Relaxed surfaces of RbGaSn3 (I4mm)

Miller indices refer to the conventional cell with roughly a = 5.3 Å, c = 11.2 Å. A slab's termination, or an adsorbate's site, needn't be the most stable one. Unless it was free, the lattice is the bulk crystal's, which may come from another functional.

A (100) slab with Rb2 beyond the crystal's formula (5 Ga, 7 Rb and 15 Sn atoms), relaxed in r2SCAN:
27
Lattice="5.2241 0 0 0 10.9832 0 0 0 31.5722" pbc="T T F"
Rb 0 10.946 8.413
Rb 2.612 5.535 10.37
Sn 2.612 1.292 10.644
Sn 0 2.847 10.644
Sn 0 8.21 10.584
Ga 2.612 9.486 10.813
Sn 2.612 2.825 13.135
Ga 0 3.991 13.234
Sn 0 6.722 13.18
Sn 2.612 8.219 13.257
Rb 0 10.977 13.275
Sn 2.612 1.275 15.786
Sn 0 2.782 15.786
Rb 2.612 5.46 15.786
Sn 0 8.258 15.786
Ga 2.612 9.506 15.786
Ga 0 3.991 18.339
Sn 2.612 8.219 18.315
Rb 0 10.977 18.297
Sn 2.612 2.825 18.438
Sn 0 6.722 18.392
Ga 2.612 9.486 20.759
Sn 2.612 1.292 20.928
Sn 0 2.847 20.929
Sn 0 8.21 20.988
Rb 2.612 5.535 21.202
Rb 0 10.946 23.159

A (100) slab with Rb2 beyond the crystal's formula (8 Ga, 10 Rb and 24 Sn atoms), relaxed in r2SCAN:
42
Lattice="10.4481 0 0 0 10.9832 0 0 0 28.9601" pbc="T T F"
Rb 0 10.924 8.368
Rb 2.636 5.535 10.359
Rb 7.808 5.532 10.375
Sn 5.224 2.79 10.471
Sn 10.444 2.848 10.546
Sn 10.443 8.228 10.64
Sn 5.225 8.347 10.592
Sn 2.64 1.26 10.731
Sn 7.804 1.257 10.731
Ga 2.612 9.5 10.913
Ga 7.832 9.497 10.919
Ga 5.226 3.982 13.058
Ga 10.44 3.988 13.111
Sn 5.225 6.72 13.095
Sn 2.611 2.827 13.176
Sn 7.83 2.81 13.19
Sn 10.442 6.713 13.163
Sn 2.618 8.194 13.328
Sn 7.825 8.206 13.345
Rb 5.225 10.966 13.273
Rb 10.444 10.957 13.264
Sn 5.235 2.714 15.616
Sn 10.442 2.702 15.632
Rb 2.616 5.466 15.696
Rb 7.835 5.474 15.687
Sn 2.618 1.221 15.797
Sn 0.001 8.319 15.785
Sn 5.23 8.302 15.771
Ga 2.62 9.48 15.849
Sn 7.835 1.228 15.865
Ga 7.834 9.474 15.902
Ga 0 4.008 18.047
Ga 5.228 4.006 18.041
Sn 5.256 6.749 18.229
Sn 10.42 6.751 18.229
Sn 2.617 2.736 18.32
Sn 7.835 2.856 18.368
Sn 2.616 8.34 18.414
Sn 7.836 8.282 18.489
Rb 5.252 0.04 18.585
Rb 10.424 0.044 18.601
Rb 2.612 5.433 20.592

A (100) slab with GaRb5Sn beyond the crystal's formula (8 Ga, 12 Rb and 22 Sn atoms), relaxed in r2SCAN:
42
Lattice="10.4481 0 0 0 10.9832 0 0 0 28.9601" pbc="T T F"
Rb 5.308 0.105 8.324
Rb 0.072 10.25 8.924
Sn 2.612 1.411 10.374
Rb 2.57 5.495 10.537
Rb 7.843 5.675 10.469
Sn 5.102 8.254 10.478
Ga 7.62 9.413 10.618
Sn 10.309 2.825 10.659
Sn 5.315 2.933 10.701
Sn 7.789 1.236 10.76
Ga 3.03 9.803 11.029
Sn 2.6 2.743 13.046
Sn 5.196 6.788 13.099
Sn 7.873 8.284 13.12
Sn 7.839 2.859 13.178
Sn 2.513 8.226 13.161
Rb 10.434 10.918 13.216
Rb 5.343 0.018 13.322
Ga 0.014 4 13.279
Ga 5.155 4.019 13.268
Sn 10.396 6.753 13.38
Sn 2.664 1.261 15.58
Rb 7.717 5.509 15.639
Rb 2.626 5.426 15.744
Ga 2.598 9.491 15.681
Ga 7.905 9.51 15.692
Sn 0.099 2.735 15.799
Sn 5.187 2.793 15.841
Sn 5.221 8.351 15.782
Sn 7.865 1.297 15.861
Sn 0.012 8.234 15.914
Ga 10.03 4.312 17.931
Sn 5.272 6.728 18.2
Ga 5.44 3.922 18.342
Sn 2.751 8.316 18.301
Sn 7.745 8.425 18.259
Rb 0.042 0.003 18.423
Rb 5.217 0.183 18.492
Sn 7.958 2.762 18.482
Sn 0 6.903 18.587
Rb 2.54 4.759 20.036
Rb 7.752 5.596 20.636

A (100) slab with Rb4Sn2 beyond the crystal's formula (8 Ga, 12 Rb and 26 Sn atoms), relaxed in r2SCAN:
46
Lattice="10.4481 0 0 0 10.9832 0 0 0 28.9601" pbc="T T F"
Rb 5.281 10.928 8.279
Rb 10.331 10.875 8.296
Sn 7.827 2.76 8.622
Rb 2.607 5.409 10.33
Sn 2.569 1.433 10.446
Rb 7.832 5.815 10.517
Sn 5.495 2.798 10.588
Sn 10.174 2.832 10.583
Sn 0.116 8.214 10.63
Sn 5.056 8.249 10.583
Ga 7.797 9.291 10.792
Sn 7.839 0.974 10.927
Ga 2.576 9.66 10.87
Sn 2.57 2.794 13.059
Ga 5.149 3.992 13.125
Ga 0.046 4.05 13.132
Sn 5.21 6.725 13.14
Rb 5.174 0.004 13.247
Sn 7.864 2.852 13.227
Sn 2.635 8.253 13.249
Sn 10.445 6.792 13.25
Sn 7.798 8.221 13.32
Rb 0.023 10.942 13.307
Sn 5.262 2.729 15.64
Sn 2.615 1.3 15.71
Sn 10.425 2.762 15.711
Rb 2.589 5.45 15.653
Rb 7.886 5.496 15.713
Sn 5.196 8.344 15.733
Sn 7.85 1.234 15.82
Ga 2.566 9.542 15.828
Ga 7.912 9.484 15.835
Sn 0.042 8.286 15.901
Sn 5.221 6.466 18.033
Ga 0.036 4.169 18.09
Ga 5.263 3.8 18.168
Sn 2.496 2.723 18.33
Rb 5.228 0.323 18.443
Sn 8.004 2.757 18.377
Sn 2.887 8.323 18.377
Sn 7.566 8.29 18.372
Sn 0.043 6.925 18.515
Rb 0.005 10.9 18.63
Sn 5.233 8.252 20.338
Rb 2.73 5.384 20.665
Rb 7.779 5.436 20.681

A (100) slab with Rb4Sn4 beyond the crystal's formula (4 Ga, 8 Rb and 16 Sn atoms), relaxed in r2SCAN:
28
Lattice="5.2241 0 0 0 10.9832 0 0 0 34.1842" pbc="T T F"
Rb 0 9.812 10.124
Sn 0 2.973 10.68
Rb 2.612 5.551 10.706
Sn 2.612 1.397 10.761
Sn 2.612 8.502 13.043
Sn 2.612 2.956 13.22
Sn 0 6.927 13.211
Ga 0 4.163 13.276
Rb 0 0.216 13.469
Sn 0 8.397 15.745
Ga 2.612 9.589 15.735
Rb 2.612 5.609 15.787
Sn 2.612 1.379 15.851
Sn 0 2.932 15.858
Sn 0 6.871 18.333
Sn 2.612 8.423 18.326
Rb 0 0.118 18.397
Sn 2.612 2.905 18.439
Ga 0 4.098 18.449
Rb 2.612 5.707 20.715
Ga 2.612 9.654 20.909
Sn 2.612 1.435 20.973
Sn 0 8.448 20.965
Sn 0 3.011 21.142
Sn 0 6.889 23.423
Rb 0 0.059 23.478
Sn 2.612 8.465 23.504
Rb 2.612 4.32 24.061

A (100) slab (6 Ga, 6 Rb and 18 Sn atoms), relaxed in r2SCAN:
30
Lattice="5.2241 0 0 0 10.9832 0 0 0 28.9601" pbc="T T F"
Rb 0 0.056 7.646
Sn 2.612 2.857 8.008
Sn 2.612 8.279 7.982
Sn 0 6.755 8.098
Ga 0 4.042 8.297
Sn 2.612 1.209 10.521
Sn 0 8.304 10.573
Ga 2.612 9.467 10.596
Sn 0 2.702 10.695
Rb 2.612 5.496 10.688
Sn 2.612 2.746 13.161
Ga 0 3.984 13.231
Sn 0 6.725 13.203
Sn 2.612 8.252 13.172
Rb 0 10.938 13.183
Ga 2.612 9.476 15.729
Sn 2.612 1.233 15.757
Sn 0 2.761 15.788
Rb 2.612 5.447 15.777
Sn 0 8.238 15.799
Rb 0 0.004 18.272
Sn 2.612 8.194 18.265
Sn 2.612 2.812 18.387
Ga 0 3.975 18.364
Sn 0 6.7 18.439
Ga 2.612 9.534 20.663
Sn 2.612 1.264 20.862
Sn 0 2.787 20.979
Sn 0 8.349 20.953
Rb 2.612 5.548 21.314

A (100) slab with Rb6 beyond the crystal's formula (8 Ga, 14 Rb and 24 Sn atoms), relaxed in r2SCAN:
46
Lattice="10.4481 0 0 0 10.9832 0 0 0 34.1842" pbc="T T F"
Rb 0.005 1.745 10.317
Rb 7.786 5.504 10.941
Rb 2.661 5.502 10.953
Sn 2.568 2.632 13.041
Sn 7.881 2.636 13.025
Rb 5.218 10.974 12.96
Sn 2.627 8.285 13.173
Sn 7.824 8.294 13.151
Sn -0.001 6.71 13.336
Ga 5.225 3.909 13.409
Ga 0 3.957 13.41
Sn 5.226 6.692 13.356
Rb 0.011 10.81 13.463
Sn 2.629 1.184 15.727
Sn 7.816 1.174 15.69
Ga 7.837 9.403 15.741
Rb 2.618 5.384 15.837
Rb 7.829 5.382 15.838
Sn 5.235 8.249 15.816
Ga 2.61 9.399 15.766
Sn 0.001 2.699 15.888
Sn 5.221 2.667 15.87
Sn 10.436 8.177 15.869
Sn 7.848 2.685 18.315
Sn 2.615 8.159 18.314
Sn 7.835 8.191 18.297
Rb 0.007 10.874 18.346
Rb 5.218 10.876 18.347
Sn 2.601 2.757 18.368
Ga 5.226 3.907 18.419
Ga 10.447 3.911 18.443
Sn 0.02 6.666 18.494
Sn 5.207 6.675 18.458
Rb 7.825 5.319 20.721
Sn 2.61 1.2 20.828
Sn 7.837 1.218 20.848
Ga 2.611 9.4 20.776
Ga 7.836 9.449 20.774
Sn 0.012 2.802 21.033
Sn 5.209 2.793 21.011
Sn 5.269 8.123 21.143
Rb 2.618 5.483 21.224
Sn 10.403 8.128 21.16
Rb 0.05 0.013 23.243
Rb 5.175 0.01 23.231
Rb 7.831 7.236 23.867

A (100) slab with Rb2Sn4 beyond the crystal's formula (4 Ga, 6 Rb and 16 Sn atoms), relaxed in r2SCAN:
26
Lattice="5.2241 0 0 0 10.9832 0 0 0 28.9601" pbc="T T F"
Rb 0 0.145 8.036
Sn 0 6.818 8.098
Sn 2.612 8.425 8.12
Rb 2.612 5.351 10.444
Sn 0 8.342 10.587
Sn 2.612 1.269 10.727
Sn 0 2.812 10.673
Ga 2.612 9.542 10.687
Sn 2.612 8.172 13.128
Sn 2.612 2.747 13.243
Sn 0 6.651 13.16
Rb 0 10.906 13.236
Ga 0 3.916 13.268
Rb 2.612 5.414 15.725
Sn 0 8.239 15.717
Ga 2.612 9.408 15.692
Sn 2.612 1.159 15.801
Sn 0 2.68 15.832
Sn 0 6.761 18.233
Ga 0 4.051 18.273
Sn 2.612 8.304 18.287
Sn 2.612 2.85 18.374
Rb 0 10.842 18.516
Sn 0 2.934 20.84
Sn 2.612 1.326 20.862
Rb 2.612 5.637 20.924

A (100) slab with Rb2Sn8 beyond the crystal's formula (3 Ga, 5 Rb and 17 Sn atoms), relaxed in r2SCAN:
25
Lattice="5.2241 0 0 0 10.9832 0 0 0 26.3481" pbc="T T F"
Rb 0 10.966 7.525
Sn 2.612 2.625 7.852
Sn 2.612 8.347 7.982
Sn 0 4.042 8.113
Sn 0 6.917 8.057
Sn 2.612 1.217 10.561
Rb 2.612 5.476 10.644
Sn 0 8.35 10.597
Ga 2.612 9.473 10.607
Sn 0 2.665 10.67
Sn 2.612 2.744 13.174
Ga 0 3.996 13.174
Sn 0 6.74 13.174
Sn 2.612 8.261 13.174
Rb 0 10.945 13.174
Sn 0 2.665 15.679
Rb 2.612 5.476 15.704
Ga 2.612 9.473 15.741
Sn 2.612 1.217 15.787
Sn 0 8.35 15.751
Sn 0 4.042 18.235
Sn 0 6.917 18.291
Sn 2.612 8.347 18.366
Sn 2.612 2.625 18.496
Rb 0 10.966 18.823

A (100) slab with Rb8Sn2 beyond the crystal's formula (6 Ga, 14 Rb and 20 Sn atoms), relaxed in r2SCAN:
40
Lattice="10.4481 0 0 0 10.9832 0 0 0 31.5722" pbc="T T F"
Rb 5.224 1.807 10.25
Rb 0 9.876 10.388
Rb 2.524 5.554 10.811
Rb 7.924 5.554 10.811
Sn 0 2.658 11.018
Sn 2.426 2.618 12.924
Sn 8.022 2.618 12.924
Ga 5.224 3.967 13.073
Sn 2.637 8.383 13.099
Sn 7.811 8.383 13.099
Sn 0 6.836 13.187
Sn 5.224 6.764 13.241
Ga 0 4.107 13.433
Rb 5.224 10.915 13.429
Rb 0 10.934 13.689
Sn 5.224 2.833 15.645
Sn 2.612 1.327 15.786
Sn 7.836 1.327 15.786
Rb 2.612 5.457 15.786
Rb 7.836 5.457 15.786
Sn 0 8.187 15.796
Sn 5.224 8.187 15.776
Ga 2.612 9.444 15.786
Ga 7.836 9.444 15.786
Sn 0 2.833 15.927
Rb 5.224 10.934 17.884
Ga 5.224 4.107 18.14
Rb 0 10.915 18.143
Sn 0 6.764 18.332
Sn 5.224 6.836 18.385
Ga 0 3.967 18.499
Sn 2.587 8.383 18.474
Sn 7.861 8.383 18.474
Sn 2.798 2.618 18.649
Sn 7.65 2.618 18.649
Sn 5.224 2.658 20.554
Rb 2.7 5.554 20.761
Rb 7.748 5.554 20.761
Rb 5.224 9.876 21.184
Rb 0 1.807 21.322

A (100) slab with N added as an adsorbate (3 Ga, 1 N, 3 Rb and 9 Sn atoms), relaxed in RPBE with the first 10 atoms held:
16
Lattice="5.3196 0 0 0 11.572 0 0 0 21.2196" pbc="T T F"
Rb 0 0.011 6.368
Sn 2.66 8.699 6.745
Sn 2.66 2.931 6.75
Sn 0 7.13 6.811
Ga 0 4.248 6.912
Sn 2.66 1.262 9.36
Sn 0 2.776 9.36
Rb 2.66 5.763 9.36
Sn 0 8.776 9.36
Ga 2.66 10.005 9.36
N 0.725 3.65 11.224
Ga 4.691 4.79 11.896
Sn 2.553 2.913 11.985
Sn 2.549 8.977 12.02
Sn 5.183 7.525 12.124
Rb 5.227 0.161 12.346

A (100) slab with N added as an adsorbate (3 Ga, 1 N, 3 Rb and 9 Sn atoms), relaxed in RPBE with the first 10 atoms held:
16
Lattice="5.3196 0 0 0 11.572 0 0 0 21.2196" pbc="T T F"
Rb 0 0.011 6.368
Sn 2.66 8.699 6.745
Sn 2.66 2.931 6.75
Sn 0 7.13 6.811
Ga 0 4.248 6.912
Sn 2.66 1.262 9.36
Sn 0 2.776 9.36
Rb 2.66 5.763 9.36
Sn 0 8.776 9.36
Ga 2.66 10.005 9.36
Ga 4.791 4.371 11.627
Sn 3.439 8.683 11.889
Rb 0.382 0.018 12.282
N 1.073 5.155 12.264
Sn 2.308 3.405 12.363
Sn 0.854 7.263 12.519

A (100) slab (3 Ga, 3 Rb and 9 Sn atoms), relaxed in RPBE with the first 10 atoms held:
15
Lattice="5.3196 0 0 0 11.572 0 0 0 21.2196" pbc="T T F"
Rb 0 0.011 6.368
Sn 2.66 8.699 6.745
Sn 2.66 2.931 6.75
Sn 0 7.13 6.811
Ga 0 4.248 6.912
Sn 2.66 1.262 9.36
Sn 0 2.776 9.36
Rb 2.66 5.763 9.36
Sn 0 8.776 9.36
Ga 2.66 10.005 9.36
Ga 0.005 4.29 11.764
Sn 0.002 7.153 11.944
Sn 2.664 2.935 11.971
Sn 2.665 8.716 11.987
Rb 0.013 0.013 12.353

A (101) slab (4 Ga, 4 Rb and 12 Sn atoms), relaxed in RPBE with the first 10 atoms held:
20
Lattice="6.9012 0 0 -2.8008 9.8173 0 0 0 25.5667" pbc="T T F"
Sn 1.103 2.422 10.92
Sn 3.154 7.33 10.92
Sn 3.478 4.312 11.592
Sn -1.373 9.221 11.592
Rb 4.843 0.859 12.783
Rb -0.008 5.768 12.783
Sn 1.428 2.286 14.009
Sn 3.478 7.195 14.009
Ga 3.536 4.288 14.549
Ga -1.315 9.197 14.549
Rb 6.807 0.041 7.979
Sn 3.413 1.469 9.205
Sn -1.395 6.362 9.221
Ga 5.557 3.461 9.816
Ga 0.696 8.366 9.842
Sn 1.156 8.186 15.648
Sn -0.91 3.242 15.664
Sn 6.325 0.251 16.425
Sn 1.503 5.129 16.426
Rb 4.945 6.596 17.591

A (101) slab (4 Ga, 4 Rb and 12 Sn atoms), relaxed in RPBE with the first 13 atoms held:
20
Lattice="6.9012 0 0 -2.8008 9.8173 0 0 0 25.5667" pbc="T T F"
Rb 6.807 0.041 6.729
Sn 3.413 1.469 7.955
Sn -1.395 6.362 7.971
Ga 5.557 3.461 8.566
Ga 0.696 8.366 8.592
Sn 1.103 2.422 9.67
Sn 3.154 7.33 9.67
Sn 3.478 4.312 10.342
Sn -1.373 9.221 10.342
Rb 4.843 0.859 11.533
Rb -0.008 5.768 11.533
Sn 1.428 2.286 12.759
Sn 3.478 7.195 12.759
Ga 3.668 4.217 13.225
Ga -1.204 9.171 13.246
Sn 1.2 8.182 14.443
Sn -0.863 3.213 14.475
Sn 6.425 0.203 15.133
Sn 1.611 5.098 15.085
Rb 5.028 6.559 16.332

A (101) slab with N added as an adsorbate (4 Ga, 1 N, 4 Rb and 12 Sn atoms), relaxed in RPBE with the first 13 atoms held:
21
Lattice="6.9012 0 0 -2.8008 9.8173 0 0 0 25.5667" pbc="T T F"
Rb 4.945 6.596 6.725
Sn 6.325 0.251 7.891
Sn 1.503 5.129 7.891
Sn -0.91 3.242 8.653
Sn 1.156 8.186 8.669
Ga 3.536 4.288 9.768
Ga -1.315 9.197 9.768
Sn 1.428 2.286 10.308
Sn 3.478 7.195 10.308
Rb 4.843 0.859 11.533
Rb -0.008 5.768 11.533
Sn 3.478 4.312 12.724
Sn -1.373 9.221 12.724
Sn 1.132 2.457 13.459
Sn 3.226 7.288 13.501
Ga 5.689 3.781 14.442
Ga 0.737 8.449 14.584
Sn -1.299 6.485 15.21
N 4.178 0.147 15.456
Sn 3.497 2.076 15.487
Rb 6.851 0.083 16.438

A (101) slab with N added as an adsorbate (4 Ga, 1 N, 4 Rb and 12 Sn atoms), relaxed in RPBE with the first 13 atoms held:
21
Lattice="6.9012 0 0 -2.8008 9.8173 0 0 0 25.5667" pbc="T T F"
Rb 4.945 6.596 6.725
Sn 6.325 0.251 7.891
Sn 1.503 5.129 7.891
Sn -0.91 3.242 8.653
Sn 1.156 8.186 8.669
Ga 3.536 4.288 9.768
Ga -1.315 9.197 9.768
Sn 1.428 2.286 10.308
Sn 3.478 7.195 10.308
Rb 4.843 0.859 11.533
Rb -0.008 5.768 11.533
Sn 3.478 4.312 12.724
Sn -1.373 9.221 12.724
Sn 3.068 7.302 13.318
Sn 1.196 2.43 13.437
Ga 5.667 3.543 14.405
N -0.597 8.05 14.464
Ga 1.101 8.898 14.515
Sn -1.661 6.341 15.183
Sn 3.617 1.799 15.324
Rb 0.296 0.091 16.314

A (101) slab with N added as an adsorbate (4 Ga, 1 N, 4 Rb and 12 Sn atoms), relaxed in RPBE with the first 13 atoms held:
21
Lattice="6.9012 0 0 -2.8008 9.8173 0 0 0 25.5667" pbc="T T F"
Rb 6.807 0.041 6.729
Sn 3.413 1.469 7.955
Sn -1.395 6.362 7.971
Ga 5.557 3.461 8.566
Ga 0.696 8.366 8.592
Sn 1.103 2.422 9.67
Sn 3.154 7.33 9.67
Sn 3.478 4.312 10.342
Sn -1.373 9.221 10.342
Rb 4.843 0.859 11.533
Rb -0.008 5.768 11.533
Sn 1.428 2.286 12.759
Sn 3.478 7.195 12.759
Ga -1.022 8.749 13.185
Ga 3.589 4.25 13.333
N 0.948 0.52 13.848
Sn -0.799 3.523 14.388
Sn 1.374 8.234 14.557
Sn 1.608 5.221 15.222
Sn 6.495 0.697 15.456
Rb -1.909 6.753 16.372

A (101) slab (4 Ga, 4 Rb and 12 Sn atoms), relaxed in RPBE with the first 13 atoms held:
20
Lattice="6.9012 0 0 -2.8008 9.8173 0 0 0 25.5667" pbc="T T F"
Rb 4.945 6.596 6.725
Sn 6.325 0.251 7.891
Sn 1.503 5.129 7.891
Sn -0.91 3.242 8.653
Sn 1.156 8.186 8.669
Ga 3.536 4.288 9.768
Ga -1.315 9.197 9.768
Sn 1.428 2.286 10.308
Sn 3.478 7.195 10.308
Rb 4.843 0.859 11.533
Rb -0.008 5.768 11.533
Sn 3.478 4.312 12.724
Sn -1.373 9.221 12.724
Sn 1.081 2.472 13.425
Sn 3.147 7.293 13.455
Ga 5.533 3.476 14.534
Ga 0.698 8.379 14.48
Sn 3.383 1.478 15.126
Sn -1.375 6.379 15.121
Rb 6.786 0.064 16.333

A (001) slab (6 Ga, 6 Rb and 18 Sn atoms), relaxed in r2SCAN+rVV10 with the first 12 atoms held:
30
Lattice="7.3434 0 0 0 7.3434 0 0 0 32.2342" pbc="T T F"
Rb 3.672 0 13.395
Rb 0 3.672 13.395
Sn 0 0 14.626
Sn 3.672 3.672 14.626
Sn 1.836 1.836 16.152
Sn 5.508 1.836 16.152
Sn 1.836 5.508 16.152
Sn 5.508 5.508 16.152
Ga 3.672 0 17.341
Ga 0 3.672 17.341
Rb 0 0 18.839
Rb 3.672 3.672 18.839
Rb 0 0 7.739
Sn 3.672 0 8.973
Sn 0 3.672 8.98
Sn 1.859 1.856 10.647
Sn 5.485 1.856 10.647
Sn 1.859 5.488 10.647
Sn 5.485 5.488 10.647
Ga 0 0 11.894
Ga 3.672 3.672 11.918
Sn 3.672 0 20.038
Sn 0 3.672 20.07
Sn 1.861 1.809 21.679
Sn 5.482 1.809 21.679
Sn 1.861 5.534 21.679
Sn 5.482 5.534 21.679
Ga 0 0 23.253
Ga 3.672 3.672 23.254
Rb 0 3.672 24.447

A (112) slab (5 Ga, 5 Rb and 15 Sn atoms), relaxed in r2SCAN+rVV10 with the first 7 atoms held:
25
Lattice="6.5671 0 0 0 7.3434 0 0 0 29.6028" pbc="T T F"
Sn 3.484 3.672 12.52
Ga 5.735 0 14.038
Sn 3.723 1.836 14.896
Rb 0.411 3.672 14.876
Sn 3.723 5.508 14.896
Sn 1.431 0 15.564
Ga 3.683 3.672 17.083
Rb 4.348 3.672 8.455
Ga 2.912 0 8.619
Sn 1.076 1.969 8.699
Sn 1.076 5.374 8.699
Sn 5.485 0 9.395
Ga 1.228 3.672 10.992
Sn 5.752 1.847 11.797
Sn 5.752 5.497 11.797
Rb 2.394 0 11.96
Rb 4.941 0 17.837
Sn 1.668 1.858 17.969
Sn 1.668 5.485 17.969
Sn 5.92 3.672 18.658
Ga 2.009 0 20.093
Sn 6.456 1.724 20.955
Sn 6.456 5.62 20.955
Rb 3.125 3.672 21.437
Sn 4.222 0 21.657

A (101) slab (6 Ga, 6 Rb and 18 Sn atoms), relaxed in r2SCAN+rVV10 with the first 12 atoms held:
30
Lattice="6.5671 0 0 -2.4613 9.539 0 0 0 29.9609" pbc="T T F"
Rb 4.517 0.883 12.637
Rb 0.002 5.652 12.637
Sn 1.262 2.283 13.824
Sn 3.315 7.053 13.824
Ga 3.274 4.244 14.335
Ga -1.24 9.013 14.335
Sn 5.537 3.27 15.51
Sn 1.023 8.039 15.51
Sn 5.776 0.34 16.167
Sn 1.262 5.11 16.167
Rb 2.464 1.766 17.324
Rb 4.517 6.536 17.324
Rb 6.416 0.063 7.943
Sn 3.2 1.466 9.091
Sn -1.24 6.185 9.103
Ga 5.183 3.427 9.788
Ga 0.679 8.202 9.809
Sn 3.025 7.148 10.747
Sn 0.97 2.441 10.781
Sn 3.217 4.275 11.498
Sn -1.294 9.034 11.517
Sn 1.328 7.907 18.526
Sn -0.696 3.126 18.566
Ga 5.886 0.296 18.99
Ga 1.393 5.056 18.968
Sn 3.629 4.071 20.179
Sn -0.868 8.879 20.172
Sn -0.576 5.878 20.837
Sn 3.906 1.174 20.874
Rb 2.695 7.336 22.015

A (100) slab (6 Ga, 6 Rb and 18 Sn atoms), relaxed in r2SCAN+rVV10:
30
Lattice="5.1926 0 0 0 10.8894 0 0 0 28.8814" pbc="T T F"
Rb 0 0.05 7.674
Sn 2.596 2.822 7.986
Sn 2.596 8.212 7.958
Sn 0 6.689 8.073
Ga 0 3.995 8.271
Sn 2.596 1.199 10.506
Sn 0 8.232 10.543
Ga 2.596 9.385 10.572
Sn 0 2.688 10.671
Rb 2.596 5.451 10.666
Sn 2.596 2.727 13.132
Sn 2.596 8.189 13.137
Ga 0 3.952 13.196
Sn 0 6.668 13.161
Rb 0 10.851 13.152
Sn 2.596 1.224 15.721
Sn 0 2.745 15.744
Rb 2.596 5.406 15.73
Sn 0 8.172 15.749
Ga 2.596 9.397 15.686
Rb 0 0.007 18.215
Sn 2.596 8.133 18.21
Sn 2.596 2.787 18.338
Ga 0 3.94 18.309
Sn 0 6.644 18.375
Ga 2.596 9.44 20.61
Sn 2.596 1.245 20.808
Sn 0 2.768 20.924
Sn 0 8.267 20.895
Rb 2.596 5.495 21.207

A (103) slab (5 Ga, 5 Rb and 15 Sn atoms), relaxed in r2SCAN+rVV10 with the first 7 atoms held:
25
Lattice="5.1926 0 0 -2.5963 9.5032 0 0 0 29.2875" pbc="T T F"
Sn 2.596 4.701 12.412
Sn 0 2.573 13.9
Sn 2.596 9.074 14.137
Rb 0 6.241 14.615
Ga 2.596 3.254 14.875
Sn 2.596 0.445 15.387
Sn 2.596 7.82 16.875
Sn 2.596 1.168 8.045
Sn 0.001 7.724 8.002
Rb 2.597 4.891 8.306
Ga -0.001 1.917 9.016
Sn 2.597 8.655 9.4
Sn 0.001 6.78 10.887
Sn 0 3.76 11.11
Rb 2.596 0.893 11.695
Ga 2.597 7.475 11.946
Sn 2.596 4.769 17.209
Rb -0.001 1.932 17.531
Ga -0.001 8.646 17.893
Sn -0.001 5.857 18.314
Sn 2.595 3.347 19.929
Sn 2.594 0.445 20.293
Ga -0.001 4.079 20.408
Rb 2.595 7.156 20.832
Sn -0.003 1.532 21.449

A (215) slab (7 Ga, 7 Rb and 21 Sn atoms), relaxed in r2SCAN+rVV10 with the first 13 atoms held:
35
Lattice="9.8515 0 0 -3.0092 9.3806 0 0 0 26.2257" pbc="T T F"
Ga 4.919 5.035 11.2
Rb 4.379 1.117 11.499
Sn 0.682 6.688 11.603
Sn 3.578 7.45 11.921
Sn 7.956 1.383 12.716
Ga 0.814 2.281 12.789
Rb 7.116 7.744 13.088
Sn 6.428 3.934 13.191
Sn -0.527 4.696 13.51
Sn 0.841 8.009 14.304
Ga 3.551 8.907 14.377
Rb 3.011 4.99 14.676
Sn 2.323 1.18 14.78
Sn 3.18 0.326 7.944
Rb 2.48 6.804 8.011
Sn 1.86 2.968 8.205
Ga 5.668 1.265 8.551
Sn 4.744 3.829 8.671
Sn 6.18 6.886 9.368
Rb 8.369 3.942 9.663
Ga -0.997 7.9 9.762
Sn 7.745 0.076 9.916
Sn 0.793 0.965 10.266
Sn 2.228 4.12 11.054
Sn 5.195 1.947 15.137
Sn 6.67 5.222 15.987
Ga -0.328 6.04 16.021
Sn 5.19 7.744 16.316
Rb 8.712 2.196 16.495
Sn -1.799 8.477 16.756
Ga 4.646 3.504 17.391
Sn 2.295 2.141 17.687
Sn 1.379 4.913 17.88
Rb 1.747 8.727 18.1
Sn 4.111 5.905 18.463

A (213) slab (6 Ga, 6 Rb and 18 Sn atoms), relaxed in r2SCAN+rVV10 with the first 12 atoms held:
30
Lattice="6.5671 0 0 2.0529 11.428 0 0 0 27.322" pbc="T T F"
Sn 7.59 10.433 11.548
Rb 4.517 2.728 11.862
Ga 3.274 6.49 12.033
Sn 1.262 4.492 12.37
Sn 7.829 8.031 13.348
Sn 5.537 6.083 13.504
Rb 4.517 9.806 13.818
Ga 1.221 2.14 13.989
Sn 5.776 0.142 14.326
Sn 5.776 3.681 15.304
Sn 3.484 1.733 15.46
Rb 2.464 5.456 15.775
Rb 6.373 0.122 7.916
Sn 3.101 1.701 8.406
Ga 4.918 3.671 8.752
Sn 3.112 5.59 9.344
Sn 0.966 3.466 9.531
Rb 6.424 7.177 9.762
Ga 5.233 10.954 10.227
Sn 3.26 8.891 10.31
Sn 1.192 1.018 11.394
Ga 8.013 9.199 15.912
Sn 5.931 7.261 16.284
Sn 5.993 10.687 17.286
Sn 3.668 8.751 17.431
Ga 6.199 4.916 17.898
Rb 0.696 0.937 18.238
Sn 4.116 2.924 18.157
Sn 4.047 6.27 19.057
Sn 1.876 4.382 19.324

A (213) slab (6 Ga, 6 Rb and 18 Sn atoms), relaxed in r2SCAN+rVV10 with the first 12 atoms held:
30
Lattice="6.5671 0 0 2.0529 11.428 0 0 0 27.4663" pbc="T T F"
Rb 4.517 9.806 11.692
Ga 1.221 2.14 11.862
Sn 5.776 0.142 12.2
Sn 5.776 3.681 13.178
Sn 3.484 1.733 13.333
Rb 2.464 5.456 13.648
Ga 7.788 9.218 13.818
Sn 5.776 7.22 14.156
Sn 5.776 10.759 15.134
Sn 3.484 8.812 15.289
Rb 0.411 1.106 15.604
Ga 5.735 4.868 15.775
Sn 3.014 8.699 8.254
Ga 4.824 10.686 8.617
Sn 0.964 1.198 9.221
Rb 4.294 2.879 9.346
Sn 7.455 10.478 9.335
Sn 1.122 4.508 10.145
Ga 3.083 6.581 10.074
Sn 7.676 8.088 11.215
Sn 5.452 6.077 11.309
Sn 3.723 2.888 16.099
Sn 3.783 6.393 17.15
Sn 1.483 4.428 17.237
Ga 4.044 0.523 17.677
Rb 7.151 8.144 17.78
Sn 3.997 10 18.051
Sn 1.916 1.935 18.959
Sn 6.271 0.055 19.178
Rb 5.122 3.686 19.559
